Relaxed structures: Fm-3m Rb2O(110) on Ia-3 Mg3P2(110)

6 cells of Rb2O(110) on 2 of Mg3P2(110), with [1-1-1] along [001]; the film is strained by +3.0% and +3.0% in the plane and −2.7% along its normal. The learned potential PET-MAD placed the film on the substrate, for up to three pairs of terminations. DFT then relaxed up to 6 Å on each side of the interface, with the rest of the substrate held and the rest of the film rigid, and the same atoms of each slab alone.

The interface (120 Mg, 48 O, 80 P and 96 Rb atoms), relaxed in r2SCAN+rVV10:
344
Lattice="6.91 9.7722 0 -13.82 9.7722 0 0 0 51.84" pbc="T T F"
P -8.395 6.042 6.816
P 1.97 6.042 6.816
P -1.824 8.316 7.004
P -5.279 18.088 7.004
Mg -7.907 10.848 7.106
Mg 2.458 10.848 7.106
P -8.902 13.149 7.081
P 1.463 13.149 7.081
P -1.976 1.398 7.237
Mg -5.966 5.837 7.201
Mg -4.086 9.114 7.2
Mg 6.279 9.114 7.2
P -5.431 11.17 7.237
Mg -9.421 15.609 7.201
Mg -0.38 6.368 7.348
Mg -3.835 16.14 7.348
Mg 2.368 3.721 7.467
Mg -1.087 13.493 7.467
Mg -3.045 3.669 7.564
Mg -6.5 13.441 7.564
Mg -11.23 9.647 8.842
Mg -0.865 9.647 8.842
Mg -7.958 7.288 8.949
Mg 2.407 7.288 8.949
P -5.291 7.511 8.957
P 5.074 7.511 8.957
Mg -0.622 2.533 9.126
Mg -2.764 7.211 9.149
Mg -4.077 12.305 9.126
Mg -6.219 16.983 9.149
P -1.613 4.895 9.171
P -8.682 9.751 9.217
P 1.684 9.751 9.217
P -5.068 14.667 9.171
P -11.965 12.056 9.423
P -1.6 12.056 9.423
Mg -6.133 9.912 9.461
Mg 4.232 9.912 9.461
Mg -9.35 12.225 9.463
Mg 1.015 12.225 9.463
P -1.575 8.423 11.13
P -5.03 18.195 11.13
Mg -2.82 3.701 11.183
Mg -5.83 6.312 11.155
Mg -6.275 13.473 11.183
Mg -9.285 16.084 11.155
P -1.575 1.45 11.322
Mg -0.594 6.023 11.268
P -8.458 6.345 11.322
P 1.907 6.345 11.322
P -5.03 11.222 11.322
Mg -4.049 15.795 11.268
Mg 2.387 3.877 11.409
Mg -1.068 13.649 11.409
P -5.334 3.797 11.511
Mg -9.437 8.777 11.467
Mg 0.928 8.777 11.467
Mg -12.872 10.724 11.476
Mg -2.507 10.724 11.476
P -8.789 13.569 11.511
P -1.891 5.002 13.227
Mg -2.626 7.52 13.206
Mg -5.944 9.771 13.151
Mg 4.421 9.771 13.151
P -5.346 14.774 13.227
Mg -6.081 17.292 13.206
P 1.728 2.443 13.427
P -5.183 7.329 13.427
P 5.183 7.329 13.427
Mg -9.536 11.928 13.372
Mg 0.829 11.928 13.372
P -1.728 12.215 13.427
Mg -0.829 2.73 13.481
Mg -4.284 12.502 13.481
Mg -7.739 7.138 13.648
Mg 2.626 7.138 13.648
P -8.474 9.657 13.627
P 1.891 9.657 13.627
Mg -4.421 4.887 13.703
Mg -7.876 14.659 13.703
P -1.564 1.106 15.343
P -5.019 10.878 15.343
Mg 2.489 3.903 15.404
Mg -0.966 5.868 15.406
Mg -0.966 13.675 15.404
Mg -4.421 15.641 15.406
P -1.891 8.32 15.543
Mg -12.765 10.787 15.459
Mg -2.4 10.787 15.459
P -8.801 13.206 15.543
P 1.564 13.206 15.543
P -5.346 18.092 15.543
Mg -9.76 8.662 15.627
Mg 0.605 8.662 15.627
P -8.801 6.223 15.742
P 1.564 6.223 15.742
Mg -4.51 8.374 15.68
Mg 5.855 8.374 15.68
Mg -7.515 10.977 15.681
Mg 2.85 10.977 15.681
Mg -1.055 2.413 17.437
Mg -4.284 4.79 17.383
Mg -4.51 12.185 17.437
Mg -7.739 14.562 17.383
P 1.564 2.558 17.459
P -1.891 12.331 17.459
Mg -7.515 7.458 17.604
Mg 2.85 7.458 17.604
P -1.728 4.886 17.658
P -8.638 9.772 17.658
P 1.728 9.772 17.658
Mg -9.76 12.087 17.713
Mg 0.605 12.087 17.713
P -5.183 14.658 17.658
Mg 0.829 4.982 17.934
P -5.019 7.214 17.858
Mg -2.4 7.36 17.88
Mg -2.626 14.755 17.934
P -8.474 16.986 17.858
Mg -5.855 17.132 17.88
P -5.019 3.549 19.574
Mg -9.76 8.568 19.636
Mg 0.605 8.568 19.636
Mg -12.765 11.17 19.637
Mg -2.4 11.17 19.637
P -8.474 13.322 19.574
Mg -7.515 10.882 19.69
Mg 2.85 10.882 19.69
P -1.564 1.452 19.774
P -8.474 6.338 19.774
P 1.891 6.338 19.774
P -5.019 11.225 19.774
Mg -2.489 3.904 19.911
Mg -5.944 5.869 19.913
Mg -4.51 8.757 19.858
Mg 5.855 8.757 19.858
Mg -5.944 13.676 19.911
Mg -9.399 15.642 19.913
P -12.256 8.666 19.974
P -1.891 8.666 19.974
Mg 0.975 4.84 21.571
P -8.825 9.897 21.608
P 1.596 9.906 21.749
Mg -9.562 12.464 21.704
Mg -2.626 6.974 21.769
Mg 2.676 7.609 21.837
Mg 0.885 12.515 21.788
Mg -2.425 14.713 21.755
P -5.187 7.306 21.924
P -1.667 12.229 21.92
Mg -6.036 16.862 21.874
P -8.609 17.079 21.863
Mg -4.215 12.142 22.017
P -12.084 12.216 21.97
Mg -0.818 2.237 22.103
P -1.572 4.731 22.054
Mg -7.776 7.63 22.08
Mg -11.348 9.76 22.085
Mg -0.943 9.776 22.081
P -4.974 14.601 22.075
P 1.926 5.953 23.713
Mg -7.861 10.847 23.664
Mg -4.275 8.8 23.797
P -1.781 8.213 23.933
Mg 5.962 8.758 23.897
Mg 2.463 10.918 23.947
Mg -9.256 15.63 23.88
P -5.311 11.127 23.997
P -5.348 18.203 24.014
Mg -0.542 5.922 24.069
Mg -5.912 5.978 24.074
P -8.799 13.178 24.136
Mg -6.335 13.676 24.052
P -1.572 15.767 24.068
P -1.872 1.334 24.154
Mg -2.801 3.727 24.159
Mg -1.055 13.225 24.314
P 1.538 13.274 24.28
Mg -4.106 16.014 24.342
Mg 2.416 3.488 24.376
Mg 2.608 7.903 24.998
Mg -10.991 10.192 25.169
Mg -0.706 9.896 25.358
Mg -2.901 6.747 25.677
P -8.615 9.563 25.681
Mg -4.037 12.501 25.658
P 4.874 7.481 25.84
Mg -6.219 9.727 25.753
P -1.581 4.781 26.099
P -5.166 7.535 26.106
P -5.229 14.62 26.137
P 1.688 9.807 26.172
Mg 4.276 10.142 26.314
Mg -0.584 2.36 26.376
P -1.82 11.839 26.39
Mg -7.805 7.267 26.512
P -11.774 12.098 26.611
Mg -8.863 11.9 26.661
Mg 0.621 12.095 26.939
Mg -7.213 15.876 27.002
Rb 1.043 6.268 27.3
Rb -6.349 18.865 27.549
O -1.482 1.133 27.64
Rb -4.384 4.632 28.299
Rb -2.563 14.634 28.251
O -8.101 7.194 28.39
O -8.151 12.06 28.409
Rb -2.597 8.862 28.518
Rb -9.952 9.327 28.647
Rb -9.846 14.27 28.671
O 0.836 12.405 28.77
Rb 4.311 8.492 28.86
O -7.329 16.245 28.86
Rb -6.541 9.404 29.061
Rb -6.13 13.729 29.151
O -0.368 7.216 29.305
Rb 0.959 9.553 29.341
Rb -1.079 4.61 29.357
Rb -1.398 12.253 30.369
Rb -1.812 1.591 30.639
O -4.073 9.099 30.834
Rb -5.437 6.682 30.903
Rb -12.041 11.753 30.937
Rb -5.322 16.684 30.896
O -3.351 4.486 31.02
Rb -8.889 6.852 31.028
O -3.523 14.159 31.014
Rb -8.74 11.753 31.068
Rb 1.988 11.998 31.129
Rb 1.581 6.773 31.172
O -10.478 9.335 31.238
O 3.366 9.293 31.178
Rb -2.096 6.979 31.298
Rb -4.741 11.663 31.315
O -10.447 14.106 31.258
Rb -8.728 16.434 31.264
O -0.05 1.952 33.373
Rb -5.232 4.395 33.373
Rb -1.777 4.395 33.373
Rb 1.678 4.395 33.373
O -6.96 6.838 33.373
O -0.05 6.838 33.373
Rb -12.142 9.281 33.373
Rb -8.687 9.281 33.373
Rb -5.232 9.281 33.373
Rb -1.777 9.281 33.373
Rb 1.678 9.281 33.373
Rb 5.133 9.281 33.373
O -6.96 11.724 33.373
O -0.05 11.724 33.373
Rb -8.687 14.167 33.373
Rb -5.232 14.167 33.373
Rb -1.777 14.167 33.373
O -6.96 16.61 33.373
Rb -1.777 1.952 35.68
O -3.505 4.395 35.68
Rb -8.687 6.838 35.68
Rb -5.232 6.838 35.68
Rb -1.777 6.838 35.68
Rb 1.678 6.838 35.68
O -10.415 9.281 35.68
O -3.505 9.281 35.68
O 3.405 9.281 35.68
Rb -12.142 11.724 35.68
Rb -8.687 11.724 35.68
Rb -5.232 11.724 35.68
Rb -1.777 11.724 35.68
Rb 1.678 11.724 35.68
O -10.415 14.167 35.68
O -3.505 14.167 35.68
Rb -8.687 16.61 35.68
Rb -5.232 16.61 35.68
O -0.05 1.952 37.986
Rb -5.232 4.395 37.986
Rb -1.777 4.395 37.986
Rb 1.678 4.395 37.986
O -6.96 6.838 37.986
O -0.05 6.838 37.986
Rb -12.142 9.281 37.986
Rb -8.687 9.281 37.986
Rb -5.232 9.281 37.986
Rb -1.777 9.281 37.986
Rb 1.678 9.281 37.986
Rb 5.133 9.281 37.986
O -6.96 11.724 37.986
O -0.05 11.724 37.986
Rb -8.687 14.167 37.986
Rb -5.232 14.167 37.986
Rb -1.777 14.167 37.986
O -6.96 16.61 37.986
Rb -1.777 1.952 40.292
O -3.505 4.395 40.292
Rb -8.687 6.838 40.292
Rb -5.232 6.838 40.292
Rb -1.777 6.838 40.292
Rb 1.678 6.838 40.292
O -10.415 9.281 40.292
O -3.505 9.281 40.292
O 3.405 9.281 40.292
Rb -12.142 11.724 40.292
Rb -8.687 11.724 40.292
Rb -5.232 11.724 40.292
Rb -1.777 11.724 40.292
Rb 1.678 11.724 40.292
O -10.415 14.167 40.292
O -3.505 14.167 40.292
Rb -8.687 16.61 40.292
Rb -5.232 16.61 40.292
Rb -5.267 4.394 42.595
Rb -1.756 4.395 42.594
Rb 1.643 4.394 42.595
Rb -12.177 9.28 42.595
Rb -8.666 9.281 42.594
Rb -5.267 9.28 42.595
Rb -1.756 9.281 42.594
Rb 1.643 9.28 42.595
Rb 5.154 9.281 42.594
Rb -8.666 14.167 42.594
Rb -5.267 14.166 42.595
Rb -1.756 14.167 42.594
O -0.058 1.95 42.787
O -6.968 6.836 42.787
O -0.058 6.836 42.787
O -6.968 11.722 42.787
O -0.058 11.722 42.787
O -6.968 16.608 42.787
O -3.511 4.406 44.652
O -10.421 9.292 44.652
O -3.511 9.292 44.652
O 3.399 9.292 44.652
O -10.421 14.178 44.652
O -3.511 14.178 44.652
Rb -1.875 1.947 45.023
Rb -8.785 6.833 45.023
Rb -5.13 6.838 45.026
Rb -1.875 6.833 45.023
Rb 1.78 6.838 45.026
Rb -12.04 11.724 45.026
Rb -8.785 11.719 45.023
Rb -5.13 11.724 45.026
Rb -1.875 11.719 45.023
Rb 1.78 11.724 45.026
Rb -8.785 16.605 45.023
Rb -5.13 16.61 45.026

The strained slab of Fm-3m Rb2O(110) alone (48 O and 96 Rb atoms), relaxed in r2SCAN+rVV10:
144
Lattice="6.91 9.7722 0 -13.82 9.7722 0 0 0 30.24" pbc="T T F"
Rb -5.326 4.405 6.996
Rb -1.662 4.401 6.989
Rb 1.589 4.387 6.998
Rb -12.24 9.283 6.986
Rb -8.575 9.288 6.997
Rb -5.324 9.275 6.996
Rb -1.667 9.296 6.989
Rb 1.583 9.267 6.99
Rb 5.239 9.285 6.995
Rb -5.326 14.144 6.992
Rb -8.576 14.195 6.993
Rb -1.668 14.16 6.991
O -0.037 1.961 7.323
O -6.946 6.847 7.324
O -0.039 6.85 7.32
O -6.942 11.737 7.322
O -0.05 11.729 7.32
O -6.964 16.625 7.321
O -3.495 4.399 9.203
O -10.406 9.283 9.202
O -3.495 9.282 9.209
O 3.412 9.282 9.207
O -10.405 14.171 9.207
O -3.496 14.164 9.204
Rb -1.802 1.958 9.379
Rb -8.714 6.838 9.377
Rb -5.188 6.841 9.385
Rb -1.804 6.845 9.376
Rb 1.717 6.84 9.382
Rb -12.096 11.721 9.381
Rb -8.709 11.733 9.376
Rb -5.184 11.725 9.384
Rb -1.801 11.724 9.386
Rb 1.721 11.725 9.371
Rb -8.717 16.618 9.387
Rb -5.193 16.611 9.371
O -0.039 1.954 11.667
Rb -5.221 4.397 11.667
Rb -1.766 4.397 11.667
Rb 1.689 4.397 11.667
O -6.949 6.84 11.667
O -0.039 6.84 11.667
Rb -12.131 9.283 11.667
Rb -8.676 9.283 11.667
Rb -5.221 9.283 11.667
Rb -1.766 9.283 11.667
Rb 1.689 9.283 11.667
Rb 5.144 9.283 11.667
O -6.949 11.726 11.667
O -0.039 11.726 11.667
Rb -8.676 14.17 11.667
Rb -5.221 14.17 11.667
Rb -1.766 14.17 11.667
O -6.949 16.613 11.667
Rb -1.766 1.954 13.973
O -3.494 4.397 13.973
Rb -8.676 6.84 13.973
Rb -5.221 6.84 13.973
Rb -1.766 6.84 13.973
Rb 1.689 6.84 13.973
O -10.404 9.283 13.973
O -3.494 9.283 13.973
O 3.416 9.283 13.973
Rb -12.131 11.726 13.973
Rb -8.676 11.726 13.973
Rb -5.221 11.726 13.973
Rb -1.766 11.726 13.973
Rb 1.689 11.726 13.973
O -10.404 14.17 13.973
O -3.494 14.17 13.973
Rb -8.676 16.613 13.973
Rb -5.221 16.613 13.973
O -0.039 1.954 16.279
Rb -5.221 4.397 16.279
Rb -1.766 4.397 16.279
Rb 1.689 4.397 16.279
O -6.949 6.84 16.279
O -0.039 6.84 16.279
Rb -12.131 9.283 16.279
Rb -8.676 9.283 16.279
Rb -5.221 9.283 16.279
Rb -1.766 9.283 16.279
Rb 1.689 9.283 16.279
Rb 5.144 9.283 16.279
O -6.949 11.726 16.279
O -0.039 11.726 16.279
Rb -8.676 14.17 16.279
Rb -5.221 14.17 16.279
Rb -1.766 14.17 16.279
O -6.949 16.613 16.279
Rb -1.766 1.954 18.586
O -3.494 4.397 18.586
Rb -8.676 6.84 18.586
Rb -5.221 6.84 18.586
Rb -1.766 6.84 18.586
Rb 1.689 6.84 18.586
O -10.404 9.283 18.586
O -3.494 9.283 18.586
O 3.416 9.283 18.586
Rb -12.131 11.726 18.586
Rb -8.676 11.726 18.586
Rb -5.221 11.726 18.586
Rb -1.766 11.726 18.586
Rb 1.689 11.726 18.586
O -10.404 14.17 18.586
O -3.494 14.17 18.586
Rb -8.676 16.613 18.586
Rb -5.221 16.613 18.586
Rb -5.256 4.396 20.888
Rb -1.745 4.398 20.888
Rb 1.654 4.396 20.888
Rb -12.166 9.283 20.888
Rb -8.655 9.284 20.888
Rb -5.256 9.283 20.888
Rb -1.745 9.284 20.888
Rb 1.654 9.283 20.888
Rb 5.165 9.284 20.888
Rb -8.655 14.17 20.888
Rb -5.256 14.169 20.888
Rb -1.745 14.17 20.888
O -0.048 1.952 21.08
O -6.958 6.838 21.08
O -0.047 6.838 21.08
O -6.958 11.724 21.08
O -0.047 11.724 21.08
O -6.958 16.61 21.08
O -3.5 4.408 22.945
O -10.41 9.294 22.945
O -3.5 9.294 22.945
O 3.41 9.294 22.945
O -10.41 14.18 22.945
O -3.5 14.18 22.945
Rb -1.864 1.95 23.316
Rb -8.774 6.836 23.316
Rb -5.12 6.84 23.32
Rb -1.864 6.836 23.316
Rb 1.791 6.84 23.32
Rb -12.03 11.727 23.32
Rb -8.774 11.722 23.316
Rb -5.12 11.727 23.32
Rb -1.864 11.722 23.316
Rb 1.791 11.727 23.32
Rb -8.774 16.608 23.316
Rb -5.12 16.613 23.32
